Relaxed structures: I41md NbAs(001) on Fm-3m CaS(100)

5 cells of NbAs(001) on 4 of CaS(100), with [120] along [011]; the film is strained by +4.1% and +4.1% in the plane and −3.2% along its normal. The learned potential PET-MAD placed the film on the substrate, for up to three pairs of terminations. DFT then relaxed up to 6 Å on each side of the interface, with the rest of the substrate held and the rest of the film rigid, and the same atoms of each slab alone.

The interface (20 As, 28 Ca, 20 Nb and 28 S atoms), relaxed in r2SCAN+rVV10:
96
Lattice="8.0386 0 0 0 8.0386 0 0 0 43.2" pbc="T T F"
S 2.013 2.008 7.188
S 6.032 2.008 7.188
S 2.013 6.027 7.188
S 6.032 6.027 7.188
Ca 0.003 4.017 7.269
Ca 4.023 4.017 7.269
Ca 0.003 8.036 7.269
Ca 4.023 8.036 7.269
Ca 2.012 2.009 10.028
Ca 6.031 2.009 10.028
Ca 2.012 6.028 10.028
Ca 6.031 6.028 10.028
S 0 -0.001 10.063
S 4.02 -0.001 10.063
S 0 4.019 10.063
S 4.02 4.019 10.063
Ca 0 0 12.886
Ca 4.019 0 12.886
S 2.01 2.01 12.886
S 6.029 2.01 12.886
Ca 0 4.019 12.886
Ca 4.019 4.019 12.886
S 2.01 6.029 12.886
S 6.029 6.029 12.886
S 0 0 15.728
S 4.019 0 15.728
Ca 2.01 2.01 15.728
Ca 6.029 2.01 15.728
S 0 4.019 15.728
S 4.019 4.019 15.728
Ca 2.01 6.029 15.728
Ca 6.029 6.029 15.728
Ca 0 0 18.57
Ca 4.019 0 18.57
S 2.01 2.01 18.57
S 6.029 2.01 18.57
Ca 0 4.019 18.57
Ca 4.019 4.019 18.57
S 2.01 6.029 18.57
S 6.029 6.029 18.57
S 0 0 21.404
S 4.02 0 21.354
Ca 1.992 2.01 21.409
Ca 6.024 1.991 21.409
S 0 4.019 21.354
S 4.019 4.019 21.443
Ca 2.015 6.048 21.41
Ca 6.047 6.029 21.407
Ca 8.037 4.019 24.082
Ca 4.024 8.035 24.093
Ca 0 0.002 24.272
S 5.934 1.904 24.267
S 1.888 2.071 24.265
Ca 4.019 4.018 24.256
S 6.151 5.968 24.262
S 2.106 6.138 24.27
Nb 5.688 0.933 26.8
Nb 0.898 2.402 26.823
Nb 7.141 5.668 26.818
Nb 2.35 7.139 26.803
As 8.037 0.015 27.438
As 3.24 1.483 27.48
As 6.568 3.249 27.487
Nb 4.017 4.038 27.47
As 1.468 4.821 27.489
As 4.801 6.59 27.478
Nb 4.021 0.016 29.495
Nb 7.26 1.622 29.454
Nb 2.369 3.174 29.485
Nb 5.673 4.898 29.483
Nb 0.782 6.451 29.455
As 1.601 0.785 30.388
As 4.839 2.421 30.393
As 0.001 4.036 30.399
As 3.203 5.65 30.394
As 6.441 7.287 30.387
Nb 0.001 0.017 32.311
Nb 3.217 1.625 32.311
Nb 6.432 3.233 32.311
Nb 1.609 4.84 32.311
Nb 4.825 6.448 32.311
As 5.628 0.819 33.234
As 0.805 2.427 33.234
As 4.021 4.034 33.234
As 7.236 5.642 33.234
As 2.413 7.25 33.234
Nb 1.611 0.819 35.194
Nb 4.826 2.427 35.194
Nb 0.003 4.035 35.194
Nb 3.218 5.643 35.194
Nb 6.434 7.25 35.194
As 4.02 0.013 36.078
As 7.236 1.62 36.078
As 2.412 3.228 36.078
As 5.628 4.836 36.078
As 0.805 6.444 36.078

The strained slab of I41md NbAs(001) alone (20 As and 20 Nb atoms), relaxed in r2SCAN+rVV10:
40
Lattice="8.0386 0 0 0 8.0386 0 0 0 22.4" pbc="T T F"
Nb 5.63 0.818 6.73
Nb 0.807 2.426 6.73
Nb 4.023 4.034 6.73
Nb 7.238 5.641 6.73
Nb 2.415 7.249 6.73
As 0.004 0.014 6.917
As 3.219 1.622 6.917
As 6.435 3.23 6.917
As 1.611 4.838 6.917
As 4.827 6.445 6.917
Nb 4.026 0.016 8.992
Nb 7.242 1.624 8.992
Nb 2.418 3.232 8.992
Nb 5.634 4.839 8.992
Nb 0.811 6.447 8.992
As 1.614 0.82 9.953
As 4.829 2.427 9.953
As 0.006 4.035 9.953
As 3.222 5.643 9.953
As 6.437 7.25 9.953
Nb 0.006 0.016 11.868
Nb 3.222 1.624 11.868
Nb 6.437 3.232 11.868
Nb 1.614 4.839 11.868
Nb 4.83 6.447 11.868
As 5.633 0.818 12.791
As 0.81 2.425 12.791
As 4.026 4.033 12.791
As 7.241 5.641 12.791
As 2.418 7.249 12.791
Nb 1.615 0.818 14.75
Nb 4.831 2.426 14.75
Nb 0.008 4.034 14.75
Nb 3.223 5.641 14.75
Nb 6.439 7.249 14.75
As 4.025 0.012 15.635
As 7.24 1.619 15.635
As 2.417 3.227 15.635
As 5.633 4.835 15.635
As 0.809 6.442 15.635
